Relaxed structures: Pnma SrZrO3(010) on I-42d CdGeAs2(100)

2 cells of SrZrO3(010) on 1 of CdGeAs2(100), with [100] along [010]; the film is strained by +2.3% and −2.6% in the plane and +0.3% along its normal. The learned potential PET-MAD placed the film on the substrate, for up to three pairs of terminations. DFT then relaxed up to 6 Å on each side of the interface, with the rest of the substrate held and the rest of the film rigid, and the same atoms of each slab alone.

The interface (32 As, 16 Cd, 16 Ge, 60 O, 20 Sr and 20 Zr atoms), relaxed in r2SCAN+rVV10:
164
Lattice="5.96 0 0 0 11.2657 0 0 0 57.6" pbc="T T F"
Ge 2.378 1.925 6.79
Cd 3.03 8.522 8.137
As 4.957 6.931 8.359
As 2.223 3.547 8.515
As 3.95 1.732 8.673
As 1.205 10.197 8.681
Cd 0.104 2.871 10.021
Cd 3.168 5.803 9.975
Ge 5.889 8.477 9.994
Ge 2.9 0.016 10.123
As 4.443 9.884 11.393
As 1.324 7.047 11.481
As 1.615 1.415 11.615
As 4.479 4.24 11.673
Cd 0 0 13.022
Ge 2.98 2.816 13.022
Ge 0 5.633 13.022
Cd 2.98 8.449 13.022
As 1.49 4.225 14.341
As 4.299 1.408 14.512
As 4.641 7.041 14.512
As 1.49 9.857 14.683
Ge 2.98 0 16.002
Cd 0 2.816 16.002
Cd 2.98 5.633 16.002
Ge 0 8.449 16.002
As 4.47 9.857 17.322
As 1.661 1.408 17.492
As 1.319 7.041 17.492
As 4.47 4.225 17.663
Cd 0 0 18.982
Ge 2.98 2.816 18.982
Ge 0 5.633 18.982
Cd 2.98 8.449 18.982
As 1.49 4.225 20.302
As 4.299 1.408 20.472
As 4.641 7.041 20.472
As 1.49 9.857 20.643
Ge 2.98 0 21.962
Cd 0 2.816 21.962
Cd 2.98 5.633 21.962
Ge 0 8.449 21.962
As 4.47 9.857 23.282
As 1.661 1.408 23.452
As 1.319 7.041 23.452
As 4.47 4.225 23.623
Cd 0 0 24.942
Ge 2.98 2.816 24.942
Ge 0 5.633 24.942
Cd 2.98 8.449 24.942
As 1.476 4.226 26.269
As 4.284 1.361 26.425
As 4.659 7.049 26.425
As 1.484 9.889 26.569
Cd 0.015 2.745 27.907
Cd 3.004 5.641 27.903
Ge 5.958 8.502 27.88
Ge 2.911 0.019 27.963
As 4.216 9.596 29.271
As 1.933 1.685 29.441
As 1.482 7.29 29.431
As 4.279 4.014 29.568
Cd 0.013 0.08 29.909
Ge 5.896 5.599 30.067
O 0.202 5.482 31.841
O 0.163 11.132 32.184
O 3.166 0.07 32.395
Zr 1.573 1.363 32.42
Zr 4.498 9.834 32.437
Zr 4.433 4.143 32.472
O 3.143 5.712 32.46
Zr 1.606 7.069 32.464
O 0.018 2.732 32.712
O 5.918 8.301 32.7
O 2.95 8.512 32.827
O 2.984 2.853 32.877
O 1.53 1.017 34.44
Sr 4.46 1.378 34.383
Sr 1.399 4.133 34.397
O 4.806 4.61 34.427
O 1.412 6.634 34.423
Sr 4.444 7.07 34.413
Sr 1.381 9.811 34.378
O 4.718 10.157 34.434
O 2.846 3.023 36.15
O 2.822 8.649 36.141
O 5.809 2.553 36.217
O 5.791 8.177 36.256
Zr 1.588 1.391 36.485
Zr 4.578 4.19 36.488
Zr 1.571 7.023 36.491
Zr 4.564 9.818 36.5
O 3.283 5.836 36.737
O 3.287 0.2 36.772
O 0.302 11.01 36.81
O 0.305 5.376 36.85
Sr 4.787 1.332 38.534
O 1.452 1.784 38.535
O 4.413 3.794 38.536
Sr 1.805 4.257 38.536
Sr 4.787 6.964 38.534
O 1.452 7.417 38.535
O 4.413 9.427 38.536
Sr 1.805 9.89 38.536
O 3.296 0.212 40.283
O 0.315 5.373 40.274
O 3.296 5.845 40.283
O 0.315 11.006 40.274
Zr 1.573 1.386 40.593
Zr 4.555 4.202 40.593
Zr 1.573 7.018 40.593
Zr 4.555 9.835 40.593
O 5.813 2.558 40.903
O 2.835 3.029 40.913
O 5.813 8.191 40.903
O 2.835 8.662 40.913
O 1.694 0.987 42.651
Sr 4.32 1.437 42.65
Sr 1.344 4.146 42.651
O 4.697 4.609 42.651
O 1.694 6.62 42.651
Sr 4.32 7.07 42.65
Sr 1.344 9.779 42.651
O 4.697 10.242 42.651
O 5.811 2.557 44.399
O 2.834 3.028 44.389
O 5.811 8.19 44.399
O 2.834 8.661 44.389
Zr 1.574 1.386 44.708
Zr 4.554 4.2 44.709
Zr 1.574 7.018 44.708
Zr 4.554 9.833 44.709
O 3.294 0.211 45.019
O 0.313 5.374 45.028
O 3.294 5.844 45.019
O 0.313 11.007 45.028
Sr 4.801 1.339 46.737
Sr 1.821 4.25 46.741
Sr 4.801 6.972 46.737
Sr 1.821 9.882 46.741
O 1.435 1.784 46.75
O 4.41 3.805 46.75
O 1.435 7.416 46.75
O 4.41 9.438 46.75
O 3.358 0.272 48.54
O 0.379 5.314 48.541
O 3.358 5.905 48.54
O 0.379 10.946 48.541
Zr 1.551 1.395 48.848
Zr 4.532 4.193 48.849
Zr 1.551 7.028 48.848
Zr 4.532 9.826 48.849
O 5.755 2.499 49.11
O 2.776 3.088 49.116
O 5.755 8.132 49.11
O 2.776 8.721 49.116
Sr 4.24 1.319 50.712
Sr 1.262 4.27 50.718
Sr 4.24 6.952 50.712
Sr 1.262 9.903 50.718
O 4.747 4.568 50.85
O 4.747 10.201 50.85
O 1.764 1.021 50.851
O 1.764 6.654 50.851

The strained slab of Pnma SrZrO3(010) alone (60 O, 20 Sr and 20 Zr atoms), relaxed in r2SCAN+rVV10:
100
Lattice="5.96 0 0 0 11.2657 0 0 0 32" pbc="T T F"
O 3.2 0.145 6.656
O 0.22 5.467 6.651
O 3.2 5.778 6.66
O 0.221 11.099 6.654
Zr 1.53 1.326 6.959
Zr 4.511 4.285 6.96
Zr 1.529 6.959 6.959
Zr 4.51 9.918 6.959
O 5.94 2.701 7.199
O 2.959 2.911 7.199
O 5.938 8.334 7.199
O 2.958 8.544 7.198
Sr 4.366 1.487 8.814
Sr 1.386 4.126 8.811
Sr 4.365 7.12 8.814
Sr 1.385 9.758 8.812
O 1.649 0.991 8.914
O 4.635 4.621 8.915
O 1.647 6.625 8.914
O 4.632 10.253 8.915
O 5.813 2.584 10.648
O 2.833 3.029 10.639
O 5.812 8.217 10.648
O 2.833 8.662 10.639
Zr 1.577 1.403 10.981
Zr 4.555 4.212 10.982
Zr 1.576 7.036 10.981
Zr 4.555 9.845 10.983
O 3.266 0.208 11.303
O 0.284 5.407 11.307
O 3.266 5.841 11.302
O 0.284 11.039 11.306
Sr 4.778 1.347 13.016
O 1.443 1.799 13.017
O 4.404 3.809 13.018
Sr 1.796 4.272 13.018
Sr 4.778 6.98 13.016
O 1.443 7.432 13.017
O 4.404 9.442 13.018
Sr 1.796 9.905 13.018
O 3.287 0.227 14.765
O 0.306 5.389 14.756
O 3.287 5.86 14.765
O 0.306 11.022 14.756
Zr 1.564 1.401 15.075
Zr 4.546 4.217 15.075
Zr 1.564 7.034 15.075
Zr 4.546 9.85 15.075
O 5.804 2.574 15.385
O 2.825 3.044 15.396
O 5.804 8.206 15.385
O 2.825 8.677 15.396
O 1.684 1.003 17.133
Sr 4.311 1.453 17.132
Sr 1.335 4.162 17.133
O 4.688 4.624 17.133
O 1.684 6.636 17.133
Sr 4.311 7.085 17.132
Sr 1.335 9.794 17.133
O 4.688 10.257 17.133
O 5.802 2.573 18.881
O 2.825 3.044 18.871
O 5.802 8.205 18.881
O 2.825 8.677 18.871
Zr 1.565 1.401 19.19
Zr 4.545 4.216 19.191
Zr 1.565 7.034 19.19
Zr 4.545 9.849 19.191
O 3.285 0.227 19.501
O 0.304 5.39 19.51
O 3.285 5.859 19.501
O 0.304 11.023 19.51
Sr 4.792 1.354 21.219
O 1.426 1.799 21.232
O 4.401 3.82 21.232
Sr 1.812 4.265 21.223
Sr 4.792 6.987 21.219
O 1.426 7.432 21.232
O 4.401 9.453 21.232
Sr 1.812 9.898 21.223
O 3.349 0.287 23.021
O 0.37 5.329 23.023
O 3.349 5.92 23.021
O 0.37 10.962 23.023
Zr 1.541 1.41 23.33
Zr 4.522 4.208 23.331
Zr 1.541 7.043 23.33
Zr 4.522 9.841 23.331
O 5.746 2.514 23.592
O 2.767 3.104 23.598
O 5.746 8.147 23.592
O 2.767 8.737 23.598
Sr 4.231 1.334 25.195
Sr 1.252 4.285 25.2
Sr 4.231 6.967 25.195
Sr 1.252 9.918 25.2
O 1.755 1.036 25.333
O 4.737 4.584 25.332
O 1.755 6.669 25.333
O 4.737 10.217 25.332

The interface (32 As, 16 Cd, 16 Ge, 60 O, 20 Sr and 20 Zr atoms), relaxed in r2SCAN+rVV10:
164
Lattice="5.96 0 0 0 11.2657 0 0 0 57.6" pbc="T T F"
Ge 2.378 1.925 6.749
Cd 3.03 8.522 8.096
As 4.957 6.931 8.318
As 2.223 3.547 8.475
As 3.95 1.732 8.632
As 1.205 10.197 8.641
Cd 3.168 5.803 9.934
Cd 0.104 2.871 9.98
Ge 5.889 8.477 9.953
Ge 2.9 0.016 10.082
As 1.324 7.047 11.44
As 4.443 9.884 11.353
As 1.615 1.415 11.574
As 4.479 4.24 11.632
Cd 0 0 12.982
Ge 2.98 2.816 12.982
Ge 0 5.633 12.982
Cd 2.98 8.449 12.982
As 1.49 4.225 14.301
As 4.299 1.408 14.472
As 4.641 7.041 14.472
As 1.49 9.857 14.643
Ge 2.98 0 15.962
Cd 0 2.816 15.962
Cd 2.98 5.633 15.962
Ge 0 8.449 15.962
As 4.47 9.857 17.281
As 1.661 1.408 17.452
As 1.319 7.041 17.452
As 4.47 4.225 17.623
Cd 0 0 18.942
Ge 2.98 2.816 18.942
Ge 0 5.633 18.942
Cd 2.98 8.449 18.942
As 1.49 4.225 20.261
As 4.299 1.408 20.432
As 4.641 7.041 20.432
As 1.49 9.857 20.603
Ge 2.98 0 21.922
Cd 0 2.816 21.922
Cd 2.98 5.633 21.922
Ge 0 8.449 21.922
As 4.47 9.857 23.241
As 1.661 1.408 23.412
As 1.319 7.041 23.412
As 4.47 4.225 23.583
Cd 0 0 24.902
Ge 2.98 2.816 24.902
Ge 0 5.633 24.902
Cd 2.98 8.449 24.902
As 1.485 4.237 26.245
As 4.299 1.379 26.392
As 4.636 7.026 26.385
As 1.484 9.864 26.485
Ge 5.945 8.503 27.788
Cd 5.954 2.817 27.902
Cd 2.977 5.659 27.927
Ge 2.903 11.259 27.866
As 4.241 9.595 29.175
As 1.955 1.619 29.393
As 1.381 7.355 29.492
As 4.29 4.043 29.648
Cd 5.912 0.151 29.957
Ge 5.732 5.76 30.215
O 5.682 5.836 32.026
O 5.483 0.19 32.193
Sr 2.94 0.46 32.257
Sr 5.945 3.149 32.311
O 2.326 3.722 32.304
Sr 2.868 6.049 32.259
Sr 5.958 8.933 32.253
O 2.401 9.403 32.298
O 4.406 7.747 33.83
O 1.437 7.216 33.943
O 1.433 1.582 33.977
O 4.395 2.141 33.972
Zr 2.655 3.282 34.207
Zr 2.667 8.923 34.201
Zr 5.645 0.447 34.258
Zr 5.654 6.129 34.284
O 3.892 4.99 34.439
O 0.845 4.437 34.573
O 0.867 10.041 34.587
O 3.9 10.577 34.573
Sr 2.408 0.439 36.309
O 5.752 0.884 36.312
O 2.772 2.935 36.318
Sr 5.376 3.33 36.32
Sr 2.419 6.049 36.305
O 5.728 6.531 36.277
O 2.797 8.504 36.319
Sr 5.363 9.01 36.34
O 0.923 4.474 38.04
O 3.902 4.946 38.049
O 0.923 10.107 38.04
O 3.902 10.579 38.049
Zr 5.625 0.487 38.359
Zr 2.642 3.303 38.359
Zr 5.625 6.12 38.359
Zr 2.642 8.936 38.359
O 1.385 1.659 38.669
O 4.363 2.13 38.68
O 1.385 7.292 38.669
O 4.363 7.763 38.68
O 5.504 0.088 40.417
Sr 2.878 0.538 40.416
Sr 5.854 3.247 40.417
O 2.5 3.71 40.417
O 5.504 5.721 40.417
Sr 2.878 6.171 40.416
Sr 5.854 8.88 40.417
O 2.5 9.343 40.417
O 1.387 1.658 42.165
O 4.364 2.129 42.155
O 1.387 7.291 42.165
O 4.364 7.762 42.155
Zr 5.623 0.487 42.474
Zr 2.644 3.301 42.475
Zr 5.623 6.119 42.474
Zr 2.644 8.934 42.475
O 0.925 4.476 42.794
O 3.903 4.945 42.785
O 0.925 10.108 42.794
O 3.903 10.578 42.785
Sr 2.41 0.433 44.531
O 5.746 0.885 44.532
O 2.785 2.895 44.532
Sr 5.393 3.358 44.532
Sr 2.41 6.066 44.531
O 5.746 6.518 44.532
O 2.785 8.528 44.532
Sr 5.393 8.991 44.532
O 0.923 4.474 46.27
O 3.902 4.946 46.28
O 0.923 10.107 46.27
O 3.902 10.579 46.28
Zr 5.612 0.491 46.574
Zr 2.633 3.297 46.573
Zr 5.612 6.124 46.574
Zr 2.633 8.93 46.573
O 1.383 1.657 46.9
O 4.363 2.13 46.91
O 1.383 7.29 46.9
O 4.363 7.763 46.91
O 5.531 0.089 48.636
O 2.543 3.696 48.636
O 5.531 5.722 48.636
O 2.543 9.329 48.636
Sr 2.837 0.57 48.735
Sr 5.816 3.22 48.738
Sr 2.837 6.202 48.735
Sr 5.816 8.853 48.738
O 1.263 1.771 50.363
O 4.243 2.013 50.361
O 1.263 7.404 50.363
O 4.243 7.646 50.361
Zr 5.658 0.413 50.595
Zr 2.677 3.373 50.596
Zr 5.658 6.046 50.595
Zr 2.677 9.005 50.596
O 0.987 4.533 50.883
O 3.969 4.883 50.881
O 0.987 10.166 50.883
O 3.969 10.516 50.881

The strained slab of Pnma SrZrO3(010) alone (60 O, 20 Sr and 20 Zr atoms), relaxed in r2SCAN+rVV10:
100
Lattice="5.96 0 0 0 11.2657 0 0 0 32" pbc="T T F"
O 5.45 0.102 6.667
O 2.469 3.639 6.667
O 5.45 5.734 6.667
O 2.469 9.273 6.667
Sr 2.969 0.396 6.811
Sr 5.948 3.347 6.81
Sr 2.969 6.027 6.811
Sr 5.948 8.98 6.809
O 1.462 1.571 8.41
O 4.441 2.169 8.407
O 1.462 7.204 8.41
O 4.441 7.802 8.407
Zr 5.663 0.473 8.67
Zr 2.683 3.269 8.67
Zr 5.663 6.106 8.67
Zr 2.683 8.902 8.67
O 0.874 4.392 8.973
O 3.854 4.981 8.973
O 0.873 10.024 8.973
O 3.854 10.614 8.973
Sr 2.41 0.413 10.781
O 5.763 0.857 10.759
O 2.789 2.884 10.759
Sr 5.388 3.329 10.778
Sr 2.41 6.046 10.78
O 5.763 6.49 10.759
O 2.788 8.517 10.759
Sr 5.389 8.962 10.779
O 0.934 4.45 12.491
O 3.913 4.921 12.5
O 0.934 10.083 12.491
O 3.913 10.554 12.5
Zr 5.636 0.462 12.81
Zr 2.654 3.279 12.81
Zr 5.636 6.095 12.81
Zr 2.654 8.911 12.81
O 1.396 1.635 13.12
O 4.375 2.105 13.13
O 1.396 7.268 13.12
O 4.375 7.738 13.13
O 5.516 0.064 14.867
Sr 2.889 0.514 14.867
Sr 5.865 3.223 14.867
O 2.512 3.686 14.867
O 5.516 5.697 14.867
Sr 2.889 6.147 14.867
Sr 5.865 8.856 14.867
O 2.512 9.318 14.867
O 1.398 1.634 16.615
O 4.375 2.105 16.606
O 1.398 7.267 16.615
O 4.375 7.738 16.606
Zr 5.635 0.462 16.924
Zr 2.655 3.277 16.925
Zr 5.635 6.095 16.924
Zr 2.655 8.91 16.925
O 0.936 4.451 17.245
O 3.915 4.921 17.236
O 0.936 10.084 17.245
O 3.915 10.554 17.236
Sr 2.422 0.408 18.981
O 5.757 0.861 18.982
O 2.796 2.871 18.983
Sr 5.404 3.334 18.983
Sr 2.422 6.041 18.981
O 5.757 6.494 18.982
O 2.796 8.503 18.983
Sr 5.404 8.966 18.983
O 0.934 4.45 20.721
O 3.913 4.921 20.73
O 0.934 10.083 20.721
O 3.913 10.554 20.73
Zr 5.624 0.467 21.025
Zr 2.644 3.272 21.024
Zr 5.624 6.1 21.025
Zr 2.644 8.905 21.024
O 1.394 1.633 21.351
O 4.375 2.106 21.36
O 1.394 7.265 21.351
O 4.375 7.739 21.36
O 5.542 0.065 23.087
O 2.554 3.672 23.087
O 5.542 5.698 23.087
O 2.554 9.305 23.087
Sr 2.848 0.545 23.186
Sr 5.827 3.196 23.188
Sr 2.848 6.178 23.186
Sr 5.827 8.829 23.188
O 1.275 1.747 24.814
O 4.254 1.989 24.812
O 1.275 7.38 24.814
O 4.254 7.621 24.812
Zr 5.67 0.389 25.046
Zr 2.689 3.348 25.047
Zr 5.67 6.022 25.046
Zr 2.689 8.981 25.047
O 0.999 4.509 25.333
O 3.98 4.859 25.332
O 0.999 10.142 25.333
O 3.98 10.491 25.332

The interface (32 As, 16 Cd, 16 Ge, 60 O, 20 Sr and 20 Zr atoms), relaxed in r2SCAN+rVV10:
164
Lattice="5.96 0 0 0 11.2657 0 0 0 57.6" pbc="T T F"
As 4.866 0.452 6.889
As 0.744 10.051 7.097
Ge 2.952 11.015 8.443
Ge 5.455 8.421 8.546
Cd 5.536 2.296 8.625
Cd 3.569 6.512 8.733
As 1.783 1.492 9.762
As 1.208 7.091 9.768
As 4.446 4.28 9.981
As 4.308 9.88 10.108
Ge 0.046 5.62 11.341
Cd 0.122 0.12 11.353
Ge 2.983 2.848 11.366
Cd 2.813 8.306 11.476
As 1.49 4.225 12.698
As 4.299 1.408 12.869
As 4.641 7.041 12.869
As 1.49 9.857 13.04
Ge 2.98 0 14.359
Cd 0 2.816 14.359
Cd 2.98 5.633 14.359
Ge 0 8.449 14.359
As 4.47 9.857 15.678
As 1.661 1.408 15.849
As 1.319 7.041 15.849
As 4.47 4.225 16.02
Cd 0 0 17.339
Ge 2.98 2.816 17.339
Ge 0 5.633 17.339
Cd 2.98 8.449 17.339
As 1.49 4.225 18.658
As 4.299 1.408 18.829
As 4.641 7.041 18.829
As 1.49 9.857 19
Ge 2.98 0 20.319
Cd 0 2.816 20.319
Cd 2.98 5.633 20.319
Ge 0 8.449 20.319
As 4.47 9.857 21.638
As 1.661 1.408 21.809
As 1.319 7.041 21.809
As 4.47 4.225 21.98
Cd 0 0 23.299
Ge 2.98 2.816 23.299
Ge 0 5.633 23.299
Cd 2.98 8.449 23.299
As 1.49 4.225 24.618
As 4.299 1.408 24.789
As 4.641 7.041 24.789
As 1.49 9.857 24.96
Cd 2.788 5.852 26.164
Cd 0.117 2.688 26.259
Ge 5.917 8.55 26.294
Ge 2.965 11.209 26.317
As 4.359 4.269 27.474
As 1.292 7.194 27.809
As 4.641 10.099 27.759
As 1.677 1.291 27.894
Ge 0.121 5.317 28.81
Ge 3.273 2.746 29.029
Cd 3.461 8.096 28.992
Cd 5.538 1.415 29.673
As 1.443 3.867 30.227
As 4.581 6.165 30.527
Sr 2.065 0.496 32.038
O 5.498 0.786 31.982
O 5.528 6.887 31.975
O 2.511 8.915 32.048
Sr 2.014 6.39 32.138
Sr 5.002 9.279 32.109
Sr 4.989 3.359 32.202
O 2.674 2.728 32.269
O 0.614 4.651 33.7
O 3.598 5.131 33.711
O 0.548 10.209 33.879
O 3.534 10.816 33.857
Zr 5.304 0.649 34.122
Zr 2.327 3.429 34.067
Zr 5.295 6.264 34.115
Zr 2.319 9.113 34.069
O 1.048 1.815 34.447
O 1.101 7.412 34.36
O 4.085 7.943 34.358
O 4.135 2.323 34.518
O 5.192 5.879 36.126
O 5.193 0.212 36.17
Sr 2.588 0.685 36.16
Sr 5.586 3.385 36.2
O 2.213 3.875 36.172
Sr 2.566 6.333 36.159
Sr 5.566 9.038 36.156
O 2.226 9.466 36.168
O 1.085 1.804 37.891
O 4.066 2.276 37.901
O 1.085 7.437 37.891
O 4.066 7.908 37.901
Zr 5.326 0.633 38.21
Zr 2.344 3.449 38.211
Zr 5.326 6.265 38.21
Zr 2.344 9.082 38.211
O 0.624 4.622 38.521
O 3.605 5.092 38.531
O 0.624 10.255 38.521
O 3.605 10.725 38.531
Sr 2.114 0.577 40.268
O 5.468 1.04 40.268
O 2.464 3.051 40.268
Sr 5.09 3.501 40.267
Sr 2.114 6.21 40.268
O 5.468 6.672 40.268
O 2.464 8.684 40.268
Sr 5.09 9.134 40.267
O 0.622 4.621 42.016
O 3.604 5.092 42.007
O 0.622 10.254 42.016
O 3.604 10.725 42.007
Zr 5.324 0.631 42.326
Zr 2.345 3.449 42.325
Zr 5.324 6.264 42.326
Zr 2.345 9.082 42.325
O 1.083 1.805 42.646
O 4.065 2.275 42.637
O 1.083 7.438 42.646
O 4.065 7.908 42.637
O 5.183 0.225 44.384
Sr 2.575 0.688 44.383
Sr 5.558 3.395 44.382
O 2.223 3.848 44.383
O 5.183 5.858 44.384
Sr 2.575 6.321 44.383
Sr 5.558 9.028 44.382
O 2.223 9.48 44.383
O 1.085 1.804 46.122
O 4.066 2.276 46.131
O 1.085 7.437 46.122
O 4.066 7.908 46.131
Zr 5.335 0.626 46.425
Zr 2.356 3.454 46.426
Zr 5.335 6.259 46.425
Zr 2.356 9.087 46.426
O 0.625 4.62 46.752
O 3.605 5.093 46.761
O 0.625 10.252 46.752
O 3.605 10.726 46.761
O 5.425 1.026 48.488
O 2.438 3.052 48.488
O 5.425 6.659 48.488
O 2.438 8.685 48.488
Sr 2.152 0.55 48.589
Sr 5.131 3.532 48.586
Sr 2.152 6.183 48.589
Sr 5.131 9.165 48.586
O 0.745 4.734 50.214
O 3.726 4.975 50.213
O 0.745 10.367 50.214
O 3.726 10.608 50.213
Zr 5.291 0.702 50.447
Zr 2.31 3.376 50.447
Zr 5.291 6.335 50.447
Zr 2.31 9.009 50.447
O 1.021 1.863 50.734
O 4 2.212 50.733
O 1.021 7.496 50.734
O 4 7.845 50.733
